Relaxed structures from a DFT study of Pb on Si's site at the 90° Shockley partial in Si (Fd-3m)

They can include metastable forms and reference structures, such as a clean host or a free molecule. Learned potentials proposed many of the starting structures, and made any amorphous part.

The defect in the dipole's cell (PbSi575), relaxed in r2SCAN:
576
Lattice="18.8602 -18.9094 0.0129 21.0645 18.9094 -0.0214 0 0 15.3992" pbc="T T T"
Si 19.64 -16.15 0.019
Si 21.828 -15.349 0.02
Si 15.072 -12.995 0.016
Si 21.738 -12.992 0.014
Si 17.293 -12.202 0.018
Si 23.923 -12.164 0.012
Si 10.55 -9.862 0.017
Si 17.262 -9.837 0.013
Si 23.898 -9.822 0.008
Si 19.486 -9.053 0.012
Si 19.518 -6.693 0.011
Si 26.126 -6.702 0.003
Si 8.259 -5.883 0.01
Si 15.071 -5.897 0.004
Si 21.745 -5.902 0.008
Si 28.336 -5.933 0.023
Si 34.837 -3.634 0.002
Si 15.167 -3.532 0.003
Si 21.829 -3.542 0.019
Si 3.682 -2.757 0.02
Si 17.44 -2.757 0.003
Si 24.054 -2.749 0.014
Si 17.739 -0.407 0.012
Si 1.082 0.397 0.031
Si 20.26 2.749 0.005
Si 34.017 2.709 0.017
Si 7.339 2.787 0.002
Si 13.746 2.89 0.016
Si 22.509 3.547 0.005
Si 36.226 3.55 0.007
Si 15.954 3.604 0.006
Si 29.361 5.839 0.025
Si 16.016 5.939 0.009
Si 22.617 5.905 0.004
Si 31.61 6.647 0
Si 11.653 6.716 -0.008
Si 18.226 6.711 0.003
Si 24.86 6.683 0.006
Si 11.655 9.032 0.008
Si 24.892 9.049 0.003
Si 18.248 9.057 0.005
Si 13.851 9.824 0.027
Si 27.128 9.831 0.015
Si 20.455 9.85 -0.001
Si 20.422 12.206 -0.003
Si 27.103 12.206 0.002
Si 16.024 12.94 -0.008
Si 22.631 12.997 -0.005
Si 22.539 15.355 -0.006
Si 18.126 16.136 0
Si 28.388 -3.584 0.075
Si 3.348 -0.398 0.082
Si 7.63 0.425 0.071
Si 29.331 3.445 0.053
Si 13.827 12.159 0.057
Si 30.602 -2.844 0.159
Si 13.349 0.608 0.262
Si 31.139 -0.6 0.667
Si 11.136 0.612 1.254
Si 33.344 -0.603 1.665
Si 11.718 -3.425 1.805
Si 10.579 2.862 1.76
Si 16.325 -16.145 1.944
Si 18.526 -15.344 1.945
Si 18.424 -12.988 1.939
Si 25.025 -12.961 1.923
Si 13.897 -12.254 1.939
Si 20.631 -12.198 1.937
Si 13.893 -9.862 1.931
Si 20.598 -9.842 1.933
Si 27.188 -9.822 1.907
Si 16.132 -9.063 1.94
Si 29.407 -9.101 1.926
Si 9.431 -9.039 1.944
Si 22.806 -9.042 1.934
Si 29.402 -6.779 1.931
Si 16.165 -6.687 1.941
Si 22.834 -6.692 1.932
Si 9.435 -6.635 1.931
Si 18.412 -5.908 1.937
Si 25.048 -5.908 1.926
Si 11.687 -5.824 1.869
Si 25.137 -3.555 1.926
Si 4.836 -3.533 1.949
Si 18.506 -3.543 1.943
Si 33.755 -2.894 1.931
Si 14.054 -2.704 1.905
Si 20.752 -2.749 1.936
Si 21.043 -0.398 1.913
Si 27.612 -0.421 1.884
Si 23.315 0.394 1.863
Si 37.713 0.405 1.918
Si 23.619 2.745 1.919
Si 4.075 2.76 1.934
Si 16.968 2.755 1.935
Si 32.733 3.388 1.933
Si 19.193 3.547 1.931
Si 25.909 3.507 1.921
Si 6.227 3.606 1.905
Si 12.716 3.718 1.925
Si 32.721 5.803 1.922
Si 19.297 5.902 1.928
Si 25.985 5.881 1.924
Si 12.741 6.023 1.938
Si 14.952 6.737 1.936
Si 21.52 6.7 1.927
Si 8.343 6.764 1.862
Si 28.266 9.034 1.939
Si 14.956 9.066 1.947
Si 21.555 9.06 1.926
Si 17.155 9.847 1.931
Si 23.779 9.851 1.924
Si 17.119 12.189 1.93
Si 23.755 12.215 1.923
Si 19.311 12.989 1.925
Si 25.979 13.01 1.927
Si 19.225 15.34 1.923
Si 21.407 16.145 1.921
Si 21.084 18.503 1.929
Si 31.593 -6.008 2.02
Si 27.355 -2.78 1.979
Si 7.059 -2.706 1.956
Si 14.53 -0.378 2.007
Si 4.48 0.414 2.001
Si 16.746 0.401 1.959
Si 30.383 2.652 2.034
Si 28.249 6.636 1.962
Si 31.579 -3.683 2.09
Si 6.792 -0.34 2.107
Si 29.809 0.345 2.326
Si 11.235 -0.345 3.462
Si 34.254 0.338 3.681
Si 9.469 3.68 3.695
Si 26.09 -9.071 3.839
Si 12.775 -9.032 3.847
Si 26.093 -6.743 3.849
Si 12.791 -6.633 3.825
Si 21.842 -3.549 3.85
Si 24.069 -2.758 3.845
Si 10.659 -2.65 3.754
Si 24.292 -0.402 3.822
Si 36.567 -0.416 3.787
Si 1.105 0.406 3.848
Si 26.509 0.378 3.772
Si 33.986 2.704 3.83
Si 13.69 2.77 3.827
Si 22.52 3.546 3.843
Si 36.21 3.533 3.837
Si 22.627 5.91 3.847
Si 9.451 6.005 3.764
Si 24.87 6.698 3.842
Si 24.908 9.07 3.845
Si 20.415 12.195 3.849
Si 27.146 12.256 3.847
Si 22.622 12.987 3.847
Si 22.528 15.343 3.842
Si 18.112 16.147 3.84
Si 19.648 -16.145 3.87
Si 21.833 -15.342 3.871
Si 15.064 -13.011 3.859
Si 21.735 -12.992 3.863
Si 17.288 -12.214 3.862
Si 23.927 -12.195 3.857
Si 10.547 -9.87 3.864
Si 23.891 -9.852 3.855
Si 17.262 -9.849 3.859
Si 19.487 -9.061 3.858
Si 19.519 -6.701 3.856
Si 28.309 -6.042 3.854
Si 15.052 -5.872 3.864
Si 21.743 -5.905 3.855
Si 8.323 -5.802 3.864
Si 28.333 -3.734 3.859
Si 34.821 -3.61 3.882
Si 15.118 -3.495 3.869
Si 8.311 -3.388 3.855
Si 3.662 -2.765 3.865
Si 17.406 -2.742 3.865
Si 3.337 -0.405 3.871
Si 17.719 -0.394 3.92
Si 13.433 0.416 3.901
Si 19.99 0.399 3.87
Si 26.982 2.707 3.876
Si 20.27 2.751 3.853
Si 7.295 2.891 3.857
Si 15.904 3.552 3.857
Si 29.354 5.825 3.917
Si 15.996 5.904 3.859
Si 31.607 6.636 3.855
Si 18.21 6.687 3.852
Si 11.644 6.768 3.853
Si 18.24 9.037 3.851
Si 11.639 9.09 3.859
Si 13.857 9.817 3.878
Si 20.447 9.839 3.852
Si 27.149 9.865 3.855
Si 13.84 12.14 3.911
Si 16.019 12.956 3.863
Si 30.466 -2.868 4.027
Si 29.321 3.427 3.981
Si 7.704 0.601 4.123
Si 29.907 -0.616 4.532
Si 9.907 0.604 5.123
Si 27.69 -0.609 5.516
Si 10.446 2.846 5.627
Si 11.708 -3.436 5.74
Si 27.295 -2.894 5.739
Si 33.414 -0.43 5.716
Si 37.698 0.396 5.706
Si 8.357 6.745 5.713
Si 21.104 18.511 5.743
Si 16.299 -16.154 5.788
Si 18.507 -15.356 5.793
Si 18.413 -12.998 5.79
Si 25.023 -12.946 5.796
Si 13.94 -12.207 5.784
Si 20.622 -12.208 5.789
Si 20.587 -9.853 5.786
Si 13.914 -9.831 5.771
Si 27.195 -9.831 5.759
Si 22.795 -9.061 5.779
Si 29.401 -9.069 5.794
Si 9.429 -9.046 5.79
Si 16.149 -9.049 5.781
Si 16.179 -6.683 5.778
Si 22.815 -6.714 5.78
Si 29.397 -6.745 5.805
Si 9.434 -6.645 5.786
Si 31.601 -6 5.846
Si 18.422 -5.906 5.78
Si 25.025 -5.943 5.772
Si 11.681 -5.833 5.764
Si 4.821 -3.551 5.782
Si 25.084 -3.607 5.773
Si 18.518 -3.547 5.773
Si 33.708 -2.793 5.784
Si 7.029 -2.709 5.772
Si 14.015 -2.699 5.82
Si 20.762 -2.749 5.768
Si 21.058 -0.4 5.786
Si 4.319 0.408 5.823
Si 16.588 0.406 5.845
Si 23.296 0.409 5.766
Si 16.955 2.749 5.785
Si 4.079 2.772 5.783
Si 23.597 2.759 5.777
Si 19.19 3.54 5.776
Si 25.866 3.549 5.77
Si 32.858 3.509 5.787
Si 6.236 3.629 5.8
Si 12.662 3.572 5.75
Si 12.709 5.914 5.755
Si 19.296 5.899 5.777
Si 25.968 5.91 5.774
Si 32.783 5.882 5.775
Si 14.917 6.694 5.784
Si 21.523 6.691 5.774
Si 28.227 6.671 5.809
Si 14.939 9.035 5.798
Si 21.555 9.051 5.774
Si 28.257 9.054 5.787
Si 17.146 9.815 5.775
Si 23.78 9.838 5.774
Si 17.122 12.156 5.772
Si 23.751 12.202 5.77
Si 19.307 12.988 5.771
Si 25.972 12.995 5.771
Si 19.227 15.346 5.762
Si 21.412 16.148 5.765
Si 31.581 -3.676 5.901
Si 6.527 -0.375 5.883
Si 14.266 -0.339 5.948
Si 30.634 2.682 5.889
Si 31.23 0.373 6.176
Si 9.814 -0.375 7.309
Si 26.76 0.372 7.511
Si 10.408 -2.683 7.597
Si 24.444 -0.405 7.632
Si 34.516 0.371 7.605
Si 9.465 3.67 7.586
Si 9.443 5.992 7.639
Si 19.64 -16.15 7.719
Si 21.828 -15.349 7.719
Si 15.071 -12.996 7.715
Si 21.738 -12.992 7.713
Si 17.292 -12.203 7.716
Si 23.923 -12.164 7.712
Si 10.549 -9.863 7.717
Si 17.261 -9.838 7.712
Si 23.898 -9.822 7.707
Si 12.785 -9.052 7.698
Si 19.486 -9.054 7.71
Si 26.107 -9.043 7.684
Si 12.814 -6.667 7.675
Si 19.517 -6.694 7.71
Si 26.125 -6.702 7.695
Si 8.259 -5.883 7.71
Si 15.07 -5.898 7.705
Si 21.744 -5.903 7.706
Si 28.334 -5.931 7.725
Si 28.384 -3.581 7.68
Si 34.832 -3.635 7.67
Si 8.185 -3.51 7.699
Si 15.167 -3.532 7.704
Si 21.824 -3.543 7.693
Si 3.682 -2.757 7.72
Si 17.44 -2.757 7.704
Si 24.047 -2.749 7.677
Si 17.739 -0.407 7.712
Si 36.726 -0.41 7.664
Si 1.082 0.397 7.731
Si 19.977 0.399 7.694
Si 20.26 2.748 7.705
Si 27.017 2.722 7.65
Si 34.015 2.706 7.715
Si 7.339 2.787 7.7
Si 13.746 2.89 7.715
Si 29.331 3.441 7.742
Si 22.509 3.547 7.704
Si 36.224 3.549 7.705
Si 15.954 3.604 7.706
Si 29.361 5.836 7.72
Si 16.016 5.939 7.709
Si 22.617 5.905 7.704
Si 31.609 6.646 7.699
Si 11.653 6.717 7.673
Si 18.226 6.711 7.703
Si 24.861 6.683 7.707
Si 11.655 9.031 7.672
Si 24.892 9.049 7.704
Si 18.248 9.057 7.705
Si 13.85 9.824 7.724
Si 27.128 9.831 7.715
Si 20.455 9.85 7.699
Si 20.422 12.206 7.697
Si 27.103 12.205 7.702
Si 16.023 12.939 7.688
Si 22.631 12.997 7.696
Si 22.539 15.355 7.693
Si 18.121 16.136 7.683
Si 3.348 -0.398 7.781
Si 7.63 0.426 7.771
Si 13.825 12.16 7.761
Si 30.596 -2.848 7.859
Si 13.35 0.608 7.963
Si 31.136 -0.605 8.363
Si 11.136 0.613 8.954
Si 33.342 -0.61 9.364
Si 11.72 -3.425 9.506
Si 27.26 -2.686 9.476
Si 10.579 2.864 9.459
Si 16.323 -16.146 9.643
Si 18.523 -15.346 9.645
Si 18.422 -12.989 9.638
Si 25.023 -12.965 9.621
Si 13.897 -12.254 9.638
Si 20.629 -12.2 9.637
Si 13.893 -9.862 9.63
Si 20.597 -9.842 9.632
Si 27.187 -9.827 9.604
Si 16.133 -9.063 9.639
Si 29.42 -9.139 9.602
Si 9.431 -9.04 9.643
Si 22.805 -9.044 9.633
Si 29.42 -6.83 9.602
Si 16.168 -6.687 9.641
Si 22.837 -6.691 9.63
Si 9.435 -6.636 9.63
Si 18.415 -5.908 9.637
Si 25.055 -5.906 9.62
Si 11.687 -5.824 9.569
Si 4.834 -3.534 9.649
Si 18.517 -3.543 9.64
Si 25.098 -3.546 9.596
Si 33.782 -2.898 9.609
Si 20.767 -2.751 9.628
Si 14.056 -2.703 9.608
Si 21.046 -0.399 9.612
Si 27.593 -0.365 9.552
Si 23.318 0.393 9.56
Si 37.709 0.402 9.616
Si 23.621 2.743 9.617
Si 4.074 2.758 9.634
Si 16.968 2.755 9.636
Si 32.732 3.388 9.63
Si 19.194 3.547 9.633
Si 25.914 3.496 9.613
Si 6.226 3.603 9.604
Si 12.714 3.724 9.62
Si 32.721 5.803 9.621
Si 19.297 5.902 9.629
Si 25.987 5.872 9.621
Si 12.737 6.03 9.629
Si 14.95 6.737 9.634
Si 21.521 6.699 9.628
Si 8.342 6.76 9.56
Si 28.267 9.031 9.638
Si 14.954 9.065 9.645
Si 21.555 9.059 9.627
Si 17.153 9.848 9.629
Si 23.779 9.849 9.626
Si 17.118 12.191 9.627
Si 23.755 12.213 9.624
Si 19.31 12.989 9.623
Si 25.979 13.009 9.627
Si 19.215 15.339 9.615
Si 21.399 16.143 9.616
Si 21.08 18.501 9.626
Si 31.593 -6.007 9.728
Si 7.058 -2.707 9.657
Si 14.531 -0.376 9.709
Si 4.479 0.412 9.701
Si 16.748 0.401 9.66
Si 30.381 2.655 9.729
Si 28.25 6.632 9.66
Si 31.613 -3.677 9.775
Si 6.792 -0.341 9.807
Si 29.804 0.352 10.016
Si 11.234 -0.344 11.162
Si 34.252 0.335 11.382
Si 9.468 3.68 11.394
Si 26.063 -9.109 11.538
Si 12.777 -9.031 11.547
Si 26.058 -6.791 11.548
Si 12.793 -6.632 11.524
Pb 28.324 -3.775 11.536
Si 24.078 -2.751 11.545
Si 10.659 -2.65 11.453
Si 24.294 -0.398 11.523
Si 36.566 -0.418 11.486
Si 1.101 0.401 11.546
Si 26.511 0.377 11.478
Si 33.984 2.703 11.53
Si 13.687 2.778 11.527
Si 22.525 3.542 11.544
Si 36.208 3.531 11.537
Si 22.629 5.906 11.547
Si 9.45 6.004 11.463
Si 24.875 6.687 11.543
Si 24.909 9.063 11.545
Si 20.413 12.195 11.548
Si 27.146 12.254 11.547
Si 22.62 12.986 11.546
Si 22.52 15.342 11.541
Si 18.112 16.145 11.54
Si 19.642 -16.151 11.569
Si 21.827 -15.351 11.57
Si 15.064 -13.011 11.559
Si 21.725 -13.004 11.562
Si 17.288 -12.214 11.561
Si 23.916 -12.215 11.557
Si 10.548 -9.87 11.563
Si 23.87 -9.88 11.555
Si 17.263 -9.849 11.559
Si 19.489 -9.061 11.558
Si 19.524 -6.7 11.556
Si 28.31 -6.301 11.556
Si 15.055 -5.871 11.563
Si 21.749 -5.904 11.555
Si 8.323 -5.803 11.564
Si 34.821 -3.61 11.582
Si 15.127 -3.494 11.569
Si 21.851 -3.548 11.55
Si 8.311 -3.389 11.554
Si 3.656 -2.767 11.564
Si 17.419 -2.743 11.565
Si 3.334 -0.407 11.57
Si 17.724 -0.394 11.62
Si 13.432 0.422 11.6
Si 19.996 0.397 11.571
Si 20.273 2.749 11.554
Si 26.985 2.705 11.577
Si 7.295 2.89 11.556
Si 15.903 3.553 11.556
Si 29.356 5.825 11.616
Si 15.993 5.905 11.559
Si 31.608 6.636 11.555
Si 18.208 6.688 11.552
Si 11.645 6.764 11.552
Si 18.237 9.039 11.55
Si 11.641 9.083 11.558
Si 13.857 9.813 11.578
Si 20.444 9.839 11.552
Si 27.15 9.862 11.555
Si 13.845 12.136 11.61
Si 16.022 12.957 11.563
Si 30.663 -2.762 11.734
Si 29.324 3.426 11.681
Si 7.703 0.6 11.823
Si 29.929 -0.585 12.237
Si 9.907 0.604 12.823
Si 27.699 -0.581 13.241
Si 10.446 2.848 13.327
Si 11.71 -3.435 13.438
Si 33.418 -0.43 13.421
Si 37.697 0.395 13.406
Si 8.356 6.741 13.415
Si 21.102 18.509 13.444
Si 16.298 -16.155 13.488
Si 18.506 -15.358 13.493
Si 18.412 -12.999 13.49
Si 25.021 -12.95 13.496
Si 13.943 -12.204 13.484
Si 20.62 -12.21 13.489
Si 20.586 -9.853 13.487
Si 13.917 -9.829 13.47
Si 27.193 -9.836 13.46
Si 22.794 -9.062 13.48
Si 29.414 -9.108 13.516
Si 9.43 -9.046 13.49
Si 16.152 -9.047 13.481
Si 29.416 -6.796 13.533
Si 16.182 -6.681 13.477
Si 22.82 -6.713 13.481
Si 9.434 -6.645 13.485
Si 31.604 -5.998 13.539
Si 18.427 -5.905 13.479
Si 25.033 -5.94 13.478
Si 11.681 -5.832 13.463
Si 4.819 -3.551 13.48
Si 25.055 -3.599 13.497
Si 18.531 -3.547 13.477
Si 20.78 -2.751 13.477
Si 33.74 -2.793 13.509
Si 7.028 -2.71 13.47
Si 14.017 -2.697 13.517
Si 21.064 -0.401 13.489
Si 4.318 0.406 13.522
Si 16.589 0.407 13.544
Si 23.302 0.406 13.472
Si 16.955 2.749 13.483
Si 4.077 2.769 13.483
Si 23.601 2.756 13.48
Si 19.19 3.54 13.475
Si 25.874 3.534 13.482
Si 32.862 3.515 13.488
Si 6.235 3.625 13.501
Si 12.66 3.577 13.453
Si 12.706 5.921 13.463
Si 19.295 5.899 13.476
Si 25.971 5.899 13.479
Si 32.787 5.887 13.475
Si 14.916 6.693 13.484
Si 21.523 6.69 13.472
Si 28.228 6.668 13.51
Si 14.937 9.033 13.5
Si 21.555 9.05 13.473
Si 28.258 9.053 13.487
Si 17.144 9.816 13.477
Si 23.78 9.836 13.472
Si 17.122 12.158 13.474
Si 23.75 12.201 13.468
Si 19.306 12.988 13.472
Si 25.972 12.994 13.47
Si 19.22 15.345 13.468
Si 21.407 16.147 13.467
Si 31.622 -3.673 13.621
Si 27.219 -2.809 13.63
Si 6.526 -0.376 13.583
Si 14.267 -0.337 13.645
Si 30.637 2.698 13.597
Si 31.241 0.398 13.89
Si 9.814 -0.376 15.008
Si 26.774 0.361 15.246
Si 10.408 -2.683 15.295
Si 24.452 -0.406 15.34
Si 34.522 0.374 15.305
Si 9.465 3.67 15.288
Si 9.443 5.992 15.342
Si 12.786 -9.051 15.397
Si 26.106 -9.042 15.385
Si 12.815 -6.667 15.374
Si 8.185 -3.51 15.397
Si 36.731 -0.41 15.367
Si 19.977 0.399 15.393
Si 27.021 2.716 15.378
